Relaxed structures from a DFT study of a single Co adatom on Cu(111)

They can include metastable forms and reference structures, such as a clean host or a free molecule. Learned potentials proposed many of the starting structures, and made any amorphous part.

A clean slab (Cu64), relaxed in r2SCAN+rVV10 with the first 32 atoms held:
64
Lattice="10.0709 0 0 5.0354 8.7217 0 0 0 21.7" pbc="T T F"
Cu 1.259 0.727 2
Cu 3.777 0.727 2
Cu 6.294 0.727 2
Cu 8.812 0.727 2
Cu 2.518 2.907 2
Cu 5.035 2.907 2
Cu 7.553 2.907 2
Cu 10.071 2.907 2
Cu 3.777 5.088 2
Cu 6.294 5.088 2
Cu 8.812 5.088 2
Cu 11.33 5.088 2
Cu 5.035 7.268 2
Cu 7.553 7.268 2
Cu 10.071 7.268 2
Cu 12.589 7.268 2
Cu 2.518 1.454 4.056
Cu 5.035 1.454 4.056
Cu 7.553 1.454 4.056
Cu 10.071 1.454 4.056
Cu 3.777 3.634 4.056
Cu 6.294 3.634 4.056
Cu 8.812 3.634 4.056
Cu 11.33 3.634 4.056
Cu 5.035 5.814 4.056
Cu 7.553 5.814 4.056
Cu 10.071 5.814 4.056
Cu 12.589 5.814 4.056
Cu 6.294 7.995 4.056
Cu 8.812 7.995 4.056
Cu 11.33 7.995 4.056
Cu 13.848 7.995 4.056
Cu 0 0 6.088
Cu 2.518 0 6.088
Cu 5.035 0 6.088
Cu 7.553 0 6.088
Cu 1.259 2.18 6.088
Cu 3.777 2.18 6.088
Cu 6.294 2.18 6.088
Cu 8.812 2.18 6.088
Cu 2.518 4.361 6.088
Cu 5.035 4.361 6.088
Cu 7.553 4.361 6.088
Cu 10.071 4.361 6.088
Cu 3.777 6.541 6.088
Cu 6.294 6.541 6.088
Cu 8.812 6.541 6.088
Cu 11.33 6.541 6.088
Cu 1.259 0.727 8.119
Cu 3.777 0.727 8.119
Cu 6.294 0.727 8.119
Cu 8.812 0.727 8.119
Cu 2.518 2.907 8.119
Cu 5.035 2.907 8.119
Cu 7.553 2.907 8.119
Cu 10.071 2.907 8.119
Cu 3.777 5.088 8.119
Cu 6.294 5.088 8.119
Cu 8.812 5.088 8.119
Cu 11.33 5.088 8.119
Cu 5.035 7.268 8.119
Cu 7.553 7.268 8.119
Cu 10.071 7.268 8.119
Cu 12.589 7.268 8.119

A clean slab (Cu64), relaxed in PBEsol with the first 32 atoms held:
64
Lattice="10.08 0 0 5.04 8.7295 0 0 0 21.7195" pbc="T T F"
Cu 1.26 0.727 2.002
Cu 3.78 0.727 2.002
Cu 6.3 0.727 2.002
Cu 8.82 0.727 2.002
Cu 2.52 2.91 2.002
Cu 5.04 2.91 2.002
Cu 7.56 2.91 2.002
Cu 10.08 2.91 2.002
Cu 3.78 5.092 2.002
Cu 6.3 5.092 2.002
Cu 8.82 5.092 2.002
Cu 11.34 5.092 2.002
Cu 5.04 7.275 2.002
Cu 7.56 7.275 2.002
Cu 10.08 7.275 2.002
Cu 12.6 7.275 2.002
Cu 2.52 1.455 4.059
Cu 5.04 1.455 4.059
Cu 7.56 1.455 4.059
Cu 10.08 1.455 4.059
Cu 3.78 3.637 4.059
Cu 6.3 3.637 4.059
Cu 8.82 3.637 4.059
Cu 11.34 3.637 4.059
Cu 5.04 5.82 4.059
Cu 7.56 5.82 4.059
Cu 10.08 5.82 4.059
Cu 12.6 5.82 4.059
Cu 6.3 8.002 4.059
Cu 8.82 8.002 4.059
Cu 11.34 8.002 4.059
Cu 13.86 8.002 4.059
Cu 0 0 6.093
Cu 2.52 0 6.093
Cu 5.04 0 6.093
Cu 7.56 0 6.093
Cu 1.26 2.182 6.093
Cu 3.78 2.182 6.093
Cu 6.3 2.182 6.093
Cu 8.82 2.182 6.093
Cu 2.52 4.365 6.093
Cu 5.04 4.365 6.093
Cu 7.56 4.365 6.093
Cu 10.08 4.365 6.093
Cu 3.78 6.547 6.093
Cu 6.3 6.547 6.093
Cu 8.82 6.547 6.093
Cu 11.34 6.547 6.093
Cu 1.26 0.727 8.125
Cu 3.78 0.727 8.125
Cu 6.3 0.727 8.125
Cu 8.82 0.727 8.125
Cu 2.52 2.91 8.125
Cu 5.04 2.91 8.125
Cu 7.56 2.91 8.125
Cu 10.08 2.91 8.125
Cu 3.78 5.092 8.125
Cu 6.3 5.092 8.125
Cu 8.82 5.092 8.125
Cu 11.34 5.092 8.125
Cu 5.04 7.275 8.125
Cu 7.56 7.275 8.125
Cu 10.08 7.275 8.125
Cu 12.6 7.275 8.125

A clean slab (Cu64), relaxed in RPBE with the first 32 atoms held:
64
Lattice="10.3891 0 0 5.1946 8.9972 0 0 0 22.3857" pbc="T T F"
Cu 1.299 0.75 2.063
Cu 3.896 0.75 2.063
Cu 6.493 0.75 2.063
Cu 9.091 0.75 2.063
Cu 2.597 2.999 2.063
Cu 5.195 2.999 2.063
Cu 7.792 2.999 2.063
Cu 10.389 2.999 2.063
Cu 3.896 5.248 2.063
Cu 6.493 5.248 2.063
Cu 9.091 5.248 2.063
Cu 11.688 5.248 2.063
Cu 5.195 7.498 2.063
Cu 7.792 7.498 2.063
Cu 10.389 7.498 2.063
Cu 12.986 7.498 2.063
Cu 2.597 1.5 4.184
Cu 5.195 1.5 4.184
Cu 7.792 1.5 4.184
Cu 10.389 1.5 4.184
Cu 3.896 3.749 4.184
Cu 6.493 3.749 4.184
Cu 9.091 3.749 4.184
Cu 11.688 3.749 4.184
Cu 5.195 5.998 4.184
Cu 7.792 5.998 4.184
Cu 10.389 5.998 4.184
Cu 12.986 5.998 4.184
Cu 6.493 8.248 4.184
Cu 9.091 8.248 4.184
Cu 11.688 8.248 4.184
Cu 14.285 8.248 4.184
Cu 0 0 6.275
Cu 2.597 0 6.275
Cu 5.195 0 6.275
Cu 7.792 0 6.275
Cu 1.299 2.249 6.275
Cu 3.896 2.249 6.275
Cu 6.493 2.249 6.275
Cu 9.091 2.249 6.275
Cu 2.597 4.499 6.275
Cu 5.195 4.499 6.275
Cu 7.792 4.499 6.275
Cu 10.389 4.499 6.275
Cu 3.896 6.748 6.275
Cu 6.493 6.748 6.275
Cu 9.091 6.748 6.275
Cu 11.688 6.748 6.275
Cu 1.299 0.75 8.368
Cu 3.896 0.75 8.368
Cu 6.493 0.75 8.368
Cu 9.091 0.75 8.368
Cu 2.597 2.999 8.368
Cu 5.195 2.999 8.368
Cu 7.792 2.999 8.368
Cu 10.389 2.999 8.368
Cu 3.896 5.248 8.368
Cu 6.493 5.248 8.368
Cu 9.091 5.248 8.368
Cu 11.688 5.248 8.368
Cu 5.195 7.498 8.368
Cu 7.792 7.498 8.368
Cu 10.389 7.498 8.368
Cu 12.986 7.498 8.368
